Relaxed crystal structures

KAu2Sn (Pnma), relaxed in r2SCAN:
{"group": "Pnma", "cell": {"a": 8.193, "b": 7.131, "c": 7.068}, "sites": [["K", "4c", 0.0056, 0.25, 0.1517], ["Au", "8d", 0.1697, 0.0553, 0.5718], ["Sn", "4c", 0.3511, 0.25, 0.848]]}

Li3Ag3Sn2 (R3m), relaxed in r2SCAN:
{"group": "R3m", "cell": {"a": 4.65, "c": 22.812}, "sites": [["Li", "3a", 0, 0, 0], ["Li", "3a", 0, 0, 0.1263], ["Li", "3a", 0, 0, 0.5044], ["Ag", "3a", 0, 0, 0.2513], ["Ag", "3a", 0, 0, 0.6284], ["Ag", "3a", 0, 0, 0.7528], ["Sn", "3a", 0, 0, 0.3787], ["Sn", "3a", 0, 0, 0.8756]]}

Li2AuGe (F-43m), relaxed in r2SCAN:
{"group": "F-43m", "cell": {"a": 6.176}, "sites": [["Li", "4a", 0, 0, 0], ["Li", "4c", 0.25, 0.25, 0.25], ["Au", "4b", 0.5, 0.5, 0.5], ["Ge", "4d", 0.75, 0.75, 0.75]]}

Ag3Sn (Pmmn), relaxed in PBEsol:
{"group": "Pmmn", "origin": 2, "cell": {"a": 4.759, "b": 5.949, "c": 5.133}, "sites": [["Ag", "2a", 0.25, 0.25, 0.1743], ["Ag", "4e", 0.25, 0.0008, 0.6632], ["Sn", "2b", 0.25, 0.75, 0.1672]]}
